Relaxed structures from a DFT study of an O vacancy near the interface of nitrided SiO2 on the polar faces of 4H-SiC

They can include metastable forms and reference structures, such as a clean host or a free molecule. Learned potentials proposed many of the starting structures, and made any amorphous part.

A periodic cell (C83H3N13O61Si122, charge +1, net moment 1 μB), relaxed in r2SCAN:
282
Lattice="11.0972 0 0 -0.4268 11.089 0 -0.4669 -0.38 26.8402" pbc="T T T"
C 7.991 0.674 0.595
C 2.049 2.059 0.696
C 6.357 6.525 0.725
C 3.285 7.278 0.699
C 0.217 7.94 0.698
C 10.124 2.922 0.76
C 1.207 5.053 0.845
N 5.017 1.374 0.914
N 7.109 3.6 0.936
N 8.381 8.781 0.889
N 5.414 9.561 0.868
N 2.457 10.247 0.936
N 10.553 10.966 0.892
N 4.199 4.284 0.953
N 9.259 5.826 0.999
Si 9.741 1.123 1.328
Si 5.032 7.848 1.278
Si 2.001 8.548 1.339
Si 10.053 9.284 1.304
Si 7.107 9.989 1.29
Si 1.589 0.324 1.356
Si 6.688 1.897 1.354
Si 3.772 2.587 1.364
Si 0.766 3.325 1.406
Si 8.786 4.131 1.418
Si 5.852 4.775 1.406
Si 2.943 5.506 1.423
Si 8.057 7.074 1.41
Si 4.147 10.755 1.365
Si -0.154 6.246 1.476
C 1.585 0.378 3.243
C 9.691 1.129 3.218
C 6.716 1.855 3.239
C 4.998 7.766 3.192
C 1.998 8.494 3.229
C 10.132 9.235 3.211
C 7.133 10.018 3.2
C 4.148 10.73 3.247
C 3.72 2.589 3.253
C 0.747 3.327 3.274
C 8.838 4.081 3.284
C 5.865 4.828 3.277
C 2.883 5.556 3.286
C -0.114 6.281 3.319
C 7.985 7.052 3.277
Si 6.28 0.138 3.883
Si 3.294 0.867 3.891
Si 0.308 1.601 3.885
Si 8.412 2.35 3.889
Si 5.433 3.09 3.893
Si 2.455 3.823 3.907
Si 10.552 4.554 3.919
Si 7.562 5.322 3.915
Si 4.588 6.055 3.897
Si 1.596 6.782 3.909
Si 9.695 7.533 3.909
Si 6.702 8.288 3.868
Si 3.716 9.002 3.865
Si 0.728 9.737 3.875
Si 8.843 10.48 3.854
C 6.279 0.135 5.78
C 3.294 0.87 5.783
C 0.304 1.603 5.774
C 8.415 2.347 5.779
C 5.435 3.092 5.781
C 2.449 3.829 5.79
C 10.551 4.563 5.796
C 7.56 5.318 5.795
C 4.583 6.057 5.785
C 1.592 6.786 5.796
C 9.691 7.532 5.792
C 6.697 8.276 5.771
C 3.715 8.999 5.77
C 0.731 9.733 5.77
C 8.84 10.475 5.755
Si 1.585 0.367 6.397
Si 9.693 1.106 6.393
Si 6.709 1.857 6.414
Si 3.73 2.597 6.408
Si 0.739 3.331 6.407
Si 8.836 4.079 6.406
Si 5.855 4.82 6.419
Si 2.879 5.558 6.413
Si -0.125 6.298 6.409
Si 7.981 7.043 6.418
Si 4.996 7.777 6.417
Si 2.011 8.509 6.421
Si 10.121 9.253 6.412
Si 7.13 9.994 6.407
Si 4.144 10.725 6.412
C 1.586 0.362 8.277
C 9.69 1.101 8.271
C 6.707 1.86 8.304
C 3.735 2.601 8.287
C 0.738 3.334 8.287
C 8.828 4.086 8.278
C 5.849 4.818 8.309
C 2.88 5.559 8.293
C -0.131 6.305 8.286
C 7.981 7.04 8.311
C 4.993 7.772 8.309
C 2.008 8.508 8.319
C 10.12 9.256 8.304
C 7.127 9.991 8.3
C 4.141 10.723 8.309
Si -0.116 -0.108 8.931
Si 7.986 0.626 8.933
Si 4.998 1.363 8.939
Si 2.036 2.077 8.887
Si 10.095 2.835 8.866
Si 7.131 3.59 8.937
Si 4.145 4.324 8.95
Si 1.166 5.092 8.891
Si 9.27 5.802 8.933
Si 6.272 6.542 8.947
Si 8.412 8.768 8.939
Si 5.42 9.491 8.947
Si 3.289 7.276 8.958
Si 0.294 8.018 8.951
Si 2.431 10.232 8.953
C 2.044 2.067 10.749
C 10.087 2.834 10.715
C -0.111 -0.1 10.837
C 7.985 0.631 10.833
C 4.991 1.364 10.836
C 7.136 3.595 10.835
C 1.166 5.105 10.755
C 9.273 5.8 10.837
C 6.272 6.541 10.847
C 8.411 8.776 10.834
C 5.412 9.48 10.85
C 4.145 4.326 10.863
C 3.278 7.269 10.869
C 0.28 8.016 10.861
C 2.423 10.228 10.866
Si 0.732 3.333 11.155
Si 9.708 1.142 11.434
Si 6.697 1.87 11.447
Si 8.866 4.062 11.437
Si 7.988 7.044 11.441
Si 1.587 0.394 11.498
Si 3.703 2.598 11.468
Si 5.862 4.818 11.489
Si 2.843 5.54 11.499
Si -0.119 6.275 11.493
Si 4.983 7.748 11.503
Si 1.984 8.496 11.493
Si 10.115 9.278 11.473
Si 7.116 9.996 11.458
Si 4.139 10.724 11.465
C 0.734 3.328 12.881
C 9.723 1.169 13.334
C 6.679 1.881 13.322
C 7.995 7.053 13.309
C 7.105 10.006 13.349
C 3.685 2.608 13.382
C 8.901 4.049 13.355
C 5.899 4.825 13.414
C 2.821 5.504 13.445
C 4.963 7.719 13.435
C 1.964 8.492 13.383
C 10.105 9.309 13.383
C 4.135 10.711 13.359
C 1.585 0.417 13.488
C -0.124 6.255 13.458
Si 0.354 1.837 13.901
Si 8.405 2.359 13.921
Si 2.209 3.734 13.901
Si -0.375 4.381 13.905
Si 7.661 5.323 13.928
Si 3.68 8.987 13.943
Si 8.801 10.552 13.94
Si 6.25 0.157 13.959
Si 3.325 0.883 14.006
Si 5.416 3.119 14.01
Si 9.674 7.58 13.956
Si 6.697 8.26 13.981
Si 4.546 5.957 14.077
Si 1.573 6.746 14.1
Si 0.704 9.752 14.065
C 0.728 3.296 15.203
O 7.966 5.43 15.546
H 6.718 8.254 15.464
O 3.618 0.948 15.636
O 8.387 2.198 15.564
O 3.478 8.972 15.571
O 8.556 10.738 15.579
N 6.297 0.406 15.717
O 4.533 5.658 15.725
N 9.505 7.766 15.673
N 5.352 3.083 15.784
N 0.702 9.461 15.82
N 1.653 6.844 15.893
Si 7.93 0.759 16.184
Si 5.026 1.442 16.314
H 0.708 3.271 16.292
Si 2.112 8.508 16.311
Si 9.009 6.3 16.422
O 10.39 5.451 16.718
Si 10.454 8.782 16.696
Si 4.975 4.468 16.761
Si 0.628 6.287 17.188
O 0.038 7.714 17.738
O 7.995 0.877 17.767
O 6.089 5.156 17.75
O 8.244 6.725 17.754
O 9.69 9.662 17.833
O 4.812 1.465 17.933
O 3.884 3.893 17.876
O 2.529 8.65 17.852
Si 6.862 6.363 18.481
O 1.192 5.692 18.616
O 5.966 7.723 18.559
Si 3.96 2.556 18.809
O 0.296 0.552 18.86
O 2.479 1.997 19.198
Si 9.975 10.403 19.23
Si 7.654 0.417 19.255
O 6.023 10.4 19.279
Si 2.487 8.919 19.424
Si 5.559 8.874 19.605
Si 1.645 0.742 19.742
O 2.102 10.468 19.696
O 8.551 10.804 19.847
O 7.395 5.954 19.953
Si 0.707 6.414 20.021
O 4.003 8.774 19.974
O 7.431 1.775 20.102
O 10.156 6.332 20.063
O 1.496 7.846 20.131
O 4.697 2.783 20.227
O -0.435 9.663 20.554
O 8.924 4.021 20.738
Si 8.814 5.645 20.67
O 6.366 8.498 20.991
O 1.083 0.814 21.302
Si 7.994 2.782 21.27
O 1.147 5.668 21.4
Si 5.195 2.587 21.744
O 6.607 3.381 21.928
Si 0.151 10.45 21.865
O 5.478 1.034 22.16
O 8.645 6.267 22.162
Si 6.534 9.349 22.298
O 7.472 10.688 22.344
O 1.379 9.87 22.747
O 4.058 3.072 22.765
Si 1.305 5.767 23
O 10.034 10.387 22.977
O 5.215 9.696 23.11
O 7.749 8.535 23.215
Si 7.871 6.817 23.42
Si 8.552 10.152 23.432
Si 5.315 0.17 23.515
O 1.933 4.382 23.507
O 2.31 6.951 23.457
O 6.405 6.2 23.572
O -0.088 6.017 23.776
O 3.781 0.189 23.928
Si 3.291 3.705 24.024
Si 2.046 10.373 24.15
O 4.34 4.787 24.639
O 6.277 0.63 24.74
Si 5.329 6.053 24.793
O 8.708 6.743 24.758
O 4.529 7.456 24.754
Si 2.918 7.552 24.823
O 8.213 10.526 24.935
O 1.5 0.231 25.012
O 2.451 9.071 24.991
O 2.769 2.603 25.097
Si 10.108 6.015 25.12
O 8.466 2.019 25.18
O 0.069 2.325 25.183
O 9.735 4.446 25.404
Si 7.678 0.629 25.577
Si 1.507 1.727 25.662
Si 9.749 2.854 25.775
O 2.51 6.668 26.122
O -0.28 7.096 26.133
O 6.183 5.967 26.152
H 0.786 4.688 26.592

A periodic cell (C83H3N13O61Si122, charge +1, net moment 1 μB), relaxed in r2SCAN:
282
Lattice="11.0972 0 0 -0.4268 11.089 0 -0.4669 -0.38 26.8402" pbc="T T T"
C 7.987 0.723 0.503
C 2.024 2.079 0.725
C 6.341 6.526 0.74
C 3.28 7.29 0.687
C 0.21 7.959 0.672
C 10.127 2.954 0.788
N 5.002 1.389 0.921
C 1.214 5.069 0.865
N 8.375 8.798 0.877
N 5.402 9.579 0.857
N 2.45 10.262 0.941
N 10.542 10.983 0.889
N 7.092 3.62 0.964
N 4.191 4.295 0.972
N 9.248 5.835 1.003
Si 7.103 10.024 1.226
Si 9.724 1.149 1.284
Si 6.68 1.913 1.331
Si 5.026 7.864 1.262
Si 1.993 8.565 1.323
Si 10.046 9.302 1.282
Si 1.575 0.338 1.35
Si 3.756 2.6 1.359
Si 0.761 3.345 1.424
Si 8.774 4.147 1.421
Si 5.84 4.788 1.424
Si 2.942 5.522 1.425
Si 8.049 7.088 1.392
Si 4.138 10.77 1.353
Si -0.159 6.26 1.455
C 1.577 0.386 3.245
C 9.682 1.142 3.199
C 6.711 1.863 3.231
C 4.992 7.78 3.186
C 1.993 8.503 3.223
C 10.126 9.246 3.201
C 7.129 10.039 3.169
C 4.142 10.741 3.244
C 3.713 2.599 3.258
C 0.743 3.342 3.292
C 8.83 4.096 3.292
C 5.856 4.836 3.295
C 2.881 5.569 3.295
C -0.12 6.296 3.311
C 7.979 7.066 3.272
Si 6.698 8.308 3.846
Si 8.835 10.497 3.831
Si 6.277 0.149 3.866
Si 3.286 0.877 3.885
Si 0.296 1.612 3.875
Si 8.406 2.36 3.878
Si 5.427 3.097 3.889
Si 2.452 3.835 3.909
Si 10.545 4.57 3.915
Si 7.556 5.337 3.912
Si 4.583 6.07 3.897
Si 1.59 6.793 3.901
Si 9.689 7.547 3.896
Si 3.71 9.014 3.855
Si 0.72 9.748 3.865
C 8.837 10.483 5.744
C 6.277 0.141 5.773
C 3.291 0.875 5.783
C 0.3 1.609 5.771
C 8.413 2.353 5.776
C 5.434 3.096 5.783
C 2.449 3.836 5.795
C 10.549 4.572 5.797
C 7.558 5.328 5.797
C 4.582 6.066 5.788
C 1.588 6.793 5.795
C 9.689 7.54 5.787
C 6.695 8.286 5.761
C 3.712 9.006 5.766
C 0.728 9.738 5.767
Si 1.583 0.372 6.392
Si 9.691 1.111 6.386
Si 6.71 1.861 6.409
Si 3.731 2.601 6.405
Si 0.738 3.336 6.402
Si 8.836 4.085 6.4
Si 5.855 4.825 6.415
Si 2.879 5.564 6.41
Si -0.126 6.305 6.405
Si 7.98 7.051 6.41
Si 4.997 7.785 6.41
Si 2.01 8.514 6.416
Si 10.119 9.259 6.404
Si 7.131 10 6.397
Si 4.144 10.73 6.405
C 1.585 0.366 8.276
C 9.69 1.105 8.269
C 6.707 1.863 8.302
C 3.734 2.604 8.287
C 0.736 3.337 8.286
C 8.828 4.09 8.276
C 5.849 4.822 8.306
C 2.879 5.563 8.291
C -0.133 6.31 8.285
C 7.982 7.046 8.306
C 4.994 7.779 8.305
C 2.007 8.512 8.317
C 10.12 9.261 8.301
C 7.128 9.995 8.295
C 4.141 10.728 8.306
Si -0.114 -0.107 8.935
Si 7.989 0.627 8.933
Si 5.001 1.364 8.939
Si 2.038 2.078 8.888
Si 10.096 2.836 8.867
Si 7.135 3.591 8.935
Si 4.149 4.326 8.948
Si 1.167 5.094 8.891
Si 9.27 5.804 8.933
Si 6.276 6.545 8.944
Si 8.415 8.771 8.939
Si 5.424 9.493 8.946
Si 3.292 7.278 8.956
Si 0.294 8.021 8.952
Si 2.433 10.234 8.954
C 10.086 2.834 10.717
C -0.108 -0.099 10.842
C 7.989 0.632 10.83
C 4.994 1.364 10.833
C 2.046 2.065 10.751
C 7.14 3.596 10.83
C 1.166 5.106 10.753
C 9.272 5.8 10.835
C 6.276 6.544 10.84
C 8.416 8.778 10.834
C 5.415 9.483 10.847
C 4.149 4.327 10.857
C 3.282 7.269 10.863
C 0.28 8.016 10.861
C 2.424 10.228 10.865
Si 0.729 3.336 11.159
Si 9.707 1.144 11.447
Si 6.699 1.874 11.449
Si 8.864 4.065 11.449
Si 7.989 7.048 11.447
Si 1.589 0.394 11.514
Si 3.704 2.6 11.472
Si 5.865 4.822 11.488
Si 2.845 5.54 11.498
Si -0.123 6.277 11.498
Si 4.986 7.751 11.502
Si 1.983 8.495 11.495
Si 10.117 9.28 11.488
Si 7.119 9.999 11.463
Si 4.138 10.727 11.471
C 0.738 3.321 12.883
C 9.727 1.166 13.344
C 6.687 1.879 13.314
C 8 7.054 13.309
C 7.113 10.004 13.347
C 3.691 2.605 13.377
C 8.905 4.044 13.367
C 5.908 4.827 13.399
C 2.829 5.497 13.433
C -0.126 6.247 13.449
C 4.971 7.717 13.422
C 1.971 8.48 13.376
C 10.114 9.307 13.396
C 4.138 10.708 13.358
C 1.595 0.41 13.501
Si 0.359 1.834 13.913
Si 8.406 2.354 13.944
Si 2.214 3.732 13.903
Si -0.371 4.379 13.919
Si 7.665 5.329 13.941
Si 3.686 8.979 13.941
Si 6.256 0.156 13.957
Si 3.335 0.884 14.025
Si 5.424 3.122 14.002
Si 9.675 7.579 13.977
Si 6.7 8.261 13.985
Si 8.804 10.55 13.963
Si 4.555 5.957 14.073
Si 1.569 6.728 14.094
Si 0.72 9.735 14.087
C 0.739 3.293 15.206
H 6.711 8.255 15.465
O 3.641 0.964 15.648
O 8.387 2.183 15.581
O 7.957 5.453 15.551
O 3.493 8.937 15.563
O 8.552 10.735 15.596
N 6.3 0.401 15.694
O 4.559 5.668 15.71
N 9.5 7.77 15.687
N 5.377 3.093 15.756
N 0.745 9.412 15.828
N 1.643 6.784 15.864
Si 7.917 0.746 16.216
Si 5.064 1.457 16.312
H 0.725 3.266 16.295
Si 2.143 8.424 16.308
Si 8.998 6.307 16.456
Si 5.029 4.482 16.748
O 10.375 5.427 16.681
Si -0.612 8.761 16.716
Si 0.625 6.235 17.182
O 6.168 5.13 17.702
O 0.029 7.656 17.73
O 7.877 0.859 17.792
O 8.261 6.729 17.801
O 2.592 8.389 17.833
O 9.789 9.691 17.835
O 4.95 1.515 17.929
O 3.946 3.922 17.858
O 1.182 5.622 18.596
Si 6.932 6.248 18.581
O 0.339 0.645 18.826
Si 4.055 2.588 18.792
O 6.014 7.562 18.811
O 2.585 1.964 18.999
Si 10.042 10.483 19.218
Si 7.611 0.342 19.297
O 6.057 10.255 19.332
Si 2.468 8.806 19.377
O 2.101 10.38 19.392
Si 1.778 0.715 19.582
O 9.031 -0.225 19.765
Si 5.547 8.766 19.793
O 7.507 5.575 19.928
Si 0.703 6.304 20.033
O 3.95 8.699 19.997
O 10.175 6.041 20.145
O 1.408 7.792 20.093
O 7.395 1.674 20.191
O 4.706 2.826 20.247
O -0.378 9.839 20.581
Si 8.846 5.354 20.819
O 8.984 3.733 21.092
O 1.481 0.867 21.178
O 6.179 8.426 21.233
O 1.257 5.602 21.39
Si 7.976 2.495 21.502
Si 5.152 2.557 21.78
Si 0.143 10.767 21.832
O 5.347 0.982 22.144
O 6.611 3.211 22.078
O 7.527 10.497 22.06
O 8.577 6.112 22.211
Si 6.63 9.247 22.533
O 10.415 0.341 22.596
Si 8.829 0.56 22.802
O 4.004 3.098 22.771
O 1.078 9.957 22.881
Si 1.324 5.758 22.991
O 2.385 6.895 23.432
O 7.47 8.233 23.429
O 5.37 9.81 23.375
Si 7.757 6.654 23.471
Si 5.235 0.216 23.568
O 1.844 4.356 23.576
O 6.382 5.809 23.637
O -0.071 6.135 23.713
O 3.672 0.152 23.891
Si 3.212 3.659 24.049
Si 1.95 10.346 24.194
O 8.54 0.172 24.394
O 6.068 0.959 24.78
O 4.223 4.703 24.767
Si 5.3 5.904 24.821
O 8.648 6.534 24.797
O 4.571 7.357 24.756
Si 2.966 7.515 24.796
O 2.457 9.02 24.945
O 2.679 2.531 25.088
Si 10.145 6.073 25.071
O 1.478 0.145 25.189
O -0.043 2.196 25.207
O 8.262 2.446 25.322
Si 7.566 0.943 25.445
O 10.011 4.499 25.468
Si 1.428 1.682 25.691
Si 9.741 2.945 25.813
O 2.509 6.672 26.123
O -0.279 7.171 26.104
O 6.149 5.877 26.196
H 0.797 4.693 26.616

A periodic cell (C83H3N13O61Si122), relaxed in r2SCAN:
282
Lattice="11.0972 0 0 -0.4268 11.089 0 -0.4669 -0.38 26.8402" pbc="T T T"
C 7.989 0.671 0.588
C 2.051 2.059 0.692
C 6.359 6.521 0.722
C 3.283 7.277 0.695
C 0.215 7.938 0.694
C 10.128 2.923 0.761
C 1.208 5.053 0.846
N 5.016 1.372 0.918
N 7.108 3.598 0.942
N 8.38 8.78 0.891
N 5.413 9.56 0.869
N 2.457 10.246 0.938
N 10.553 10.965 0.893
N 4.199 4.283 0.958
N 9.257 5.825 1.006
Si 1.589 0.326 1.348
Si 9.737 1.125 1.317
Si 6.69 1.894 1.348
Si 5.032 7.846 1.267
Si 1.999 8.547 1.334
Si 10.053 9.284 1.298
Si 7.107 9.992 1.283
Si 3.77 2.586 1.359
Si 0.766 3.323 1.4
Si 8.788 4.128 1.413
Si 5.853 4.774 1.404
Si 2.944 5.506 1.419
Si 8.056 7.072 1.408
Si 4.147 10.754 1.361
Si -0.154 6.245 1.471
C 1.585 0.377 3.24
C 9.69 1.128 3.215
C 6.715 1.854 3.238
C 4.997 7.765 3.188
C 1.997 8.493 3.228
C 10.131 9.235 3.209
C 7.132 10.018 3.198
C 4.148 10.729 3.247
C 3.72 2.588 3.253
C 0.748 3.327 3.273
C 8.838 4.08 3.284
C 5.865 4.827 3.278
C 2.883 5.555 3.285
C -0.114 6.281 3.317
C 7.985 7.052 3.278
Si 8.843 10.481 3.85
Si 6.28 0.137 3.88
Si 3.293 0.867 3.888
Si 0.307 1.601 3.881
Si 8.412 2.349 3.886
Si 5.433 3.089 3.89
Si 2.455 3.822 3.904
Si 10.552 4.553 3.916
Si 7.563 5.321 3.913
Si 4.588 6.055 3.894
Si 1.596 6.781 3.906
Si 9.695 7.533 3.906
Si 6.701 8.288 3.864
Si 3.716 9.001 3.86
Si 0.728 9.737 3.871
C 6.279 0.135 5.779
C 3.293 0.87 5.782
C 0.304 1.603 5.772
C 8.415 2.347 5.779
C 5.435 3.091 5.781
C 2.448 3.829 5.789
C 10.551 4.563 5.795
C 7.56 5.318 5.795
C 4.583 6.057 5.784
C 1.591 6.786 5.795
C 9.691 7.532 5.791
C 6.696 8.276 5.77
C 3.715 8.999 5.769
C 0.73 9.733 5.769
C 8.839 10.475 5.754
Si 1.585 0.367 6.396
Si 9.692 1.106 6.391
Si 6.709 1.857 6.413
Si 3.73 2.597 6.406
Si 0.738 3.331 6.405
Si 8.835 4.079 6.404
Si 5.854 4.82 6.417
Si 2.879 5.558 6.411
Si -0.125 6.298 6.407
Si 7.981 7.044 6.416
Si 4.996 7.778 6.415
Si 2.011 8.509 6.418
Si 10.12 9.254 6.409
Si 7.13 9.994 6.405
Si 4.144 10.725 6.41
C 1.585 0.363 8.276
C 9.689 1.102 8.27
C 6.706 1.86 8.303
C 3.734 2.601 8.286
C 0.737 3.334 8.285
C 8.828 4.086 8.277
C 5.848 4.819 8.307
C 2.879 5.559 8.291
C -0.132 6.305 8.284
C 7.981 7.041 8.31
C 4.992 7.773 8.308
C 2.007 8.508 8.317
C 10.119 9.257 8.303
C 7.126 9.992 8.299
C 4.14 10.724 8.307
Si -0.117 -0.107 8.932
Si 7.985 0.627 8.934
Si 4.997 1.364 8.939
Si 2.035 2.078 8.887
Si 10.094 2.836 8.866
Si 7.131 3.59 8.938
Si 4.145 4.325 8.949
Si 1.165 5.093 8.891
Si 9.269 5.802 8.933
Si 6.271 6.543 8.947
Si 8.411 8.769 8.939
Si 5.42 9.491 8.947
Si 3.288 7.276 8.957
Si 0.292 8.019 8.95
Si 2.43 10.233 8.953
C 2.043 2.069 10.748
C 10.085 2.835 10.715
C -0.112 -0.098 10.836
C 7.984 0.632 10.833
C 4.99 1.365 10.835
C 7.135 3.596 10.834
C 1.165 5.106 10.753
C 9.271 5.8 10.836
C 6.271 6.541 10.844
C 8.41 8.777 10.832
C 5.411 9.481 10.848
C 4.144 4.327 10.861
C 3.277 7.269 10.866
C 0.278 8.017 10.859
C 2.422 10.229 10.864
Si 0.731 3.334 11.156
Si 9.707 1.143 11.439
Si 8.865 4.062 11.442
Si 7.987 7.046 11.442
Si 1.587 0.395 11.5
Si 6.696 1.871 11.451
Si 3.703 2.599 11.47
Si 5.861 4.818 11.491
Si 2.842 5.54 11.499
Si -0.12 6.277 11.495
Si 4.982 7.748 11.504
Si 1.983 8.496 11.491
Si 10.114 9.28 11.475
Si 7.115 9.998 11.461
Si 4.139 10.725 11.467
C 0.732 3.33 12.881
C 9.721 1.171 13.336
C 6.678 1.882 13.323
C 7.993 7.055 13.305
C 7.102 10.008 13.349
C 3.684 2.61 13.381
C 8.899 4.048 13.358
C 5.899 4.826 13.412
C 2.82 5.505 13.441
C 4.962 7.719 13.431
C 1.964 8.492 13.375
C 10.103 9.313 13.38
C 4.134 10.713 13.357
C 1.586 0.419 13.485
C -0.126 6.256 13.454
Si 0.353 1.839 13.902
Si 8.402 2.357 13.934
Si 2.208 3.736 13.901
Si -0.377 4.384 13.909
Si 7.66 5.326 13.931
Si 3.679 8.987 13.941
Si 8.796 10.555 13.949
Si 6.249 0.16 13.968
Si 3.326 0.885 14.009
Si 5.415 3.121 14.018
Si 9.673 7.584 13.958
Si 6.695 8.261 13.982
Si 4.544 5.955 14.081
Si 1.571 6.747 14.101
Si 0.705 9.751 14.063
C 0.728 3.297 15.203
O 7.966 5.439 15.542
H 6.713 8.253 15.463
O 3.618 0.953 15.634
O 8.383 2.192 15.572
O 3.476 8.968 15.565
O 8.546 10.741 15.582
N 6.291 0.41 15.717
O 4.526 5.654 15.722
N 9.501 7.777 15.668
N 5.351 3.088 15.784
N 0.708 9.459 15.808
N 1.65 6.841 15.886
Si 7.922 0.758 16.216
Si 5.024 1.447 16.326
H 0.709 3.271 16.292
Si 2.111 8.503 16.311
Si 9.001 6.314 16.428
O 10.384 5.46 16.699
Si 10.456 8.794 16.694
Si 4.982 4.474 16.775
Si 0.622 6.288 17.188
O 6.099 5.176 17.736
O 8.232 6.75 17.746
O 0.034 7.718 17.723
O 7.962 0.866 17.791
O 2.529 8.634 17.845
O 9.722 9.698 17.816
O 4.812 1.471 17.936
O 3.897 3.896 17.883
Si 6.862 6.375 18.501
O 1.185 5.696 18.61
O 5.951 7.728 18.56
Si 3.986 2.567 18.842
O 0.29 0.591 18.873
O 2.498 2.006 19.204
Si 9.97 10.433 19.23
Si 7.633 0.453 19.319
O 6.014 10.393 19.308
Si 2.473 8.919 19.419
Si 5.547 8.874 19.618
Si 1.65 0.757 19.744
O 2.092 10.473 19.655
O 8.534 10.769 19.829
O 7.397 5.98 19.961
Si 0.682 6.413 20.021
O 3.983 8.769 19.972
O 10.146 6.335 20.059
O 1.475 7.849 20.117
O 7.425 1.77 20.175
O 4.723 2.807 20.243
O -0.423 9.686 20.54
O 8.936 4 20.714
Si 8.811 5.584 20.671
O 6.311 8.449 21.013
O 1.12 0.815 21.312
O 1.158 5.673 21.392
Si 8.216 2.641 21.508
Si 5.31 2.602 21.744
Si 0.145 10.463 21.861
O 6.69 3.366 21.986
O 5.467 1.011 22.142
O 8.658 6.269 22.154
Si 6.502 9.307 22.311
O 7.428 10.648 22.299
O 4.126 3.058 22.77
O 1.365 9.864 22.751
Si 1.329 5.748 22.988
O 10.026 10.378 22.964
O 5.196 9.68 23.138
O 7.732 8.526 23.227
Si 7.878 6.811 23.402
Si 8.529 10.191 23.385
Si 5.306 0.171 23.496
O 1.968 4.364 23.477
O 2.336 6.932 23.455
O 6.406 6.203 23.578
O -0.053 6.005 23.786
O 3.774 0.184 23.933
Si 3.327 3.685 23.997
Si 2.043 10.365 24.145
O 6.25 0.634 24.745
O 4.338 4.784 24.66
O 8.716 6.732 24.747
Si 5.34 6.04 24.794
O 4.535 7.445 24.797
Si 2.924 7.543 24.822
O 8.201 10.559 24.899
O 1.502 0.22 25.025
O 2.447 9.059 24.988
O 2.773 2.602 25.089
Si 10.116 6.014 25.104
O 8.433 2.046 25.224
O 0.067 2.317 25.189
O 9.754 4.452 25.427
Si 7.66 0.641 25.554
Si 1.512 1.726 25.647
Si 9.745 2.856 25.763
O 2.494 6.666 26.126
O -0.283 7.095 26.134
O 6.198 5.952 26.157
H 0.785 4.688 26.594
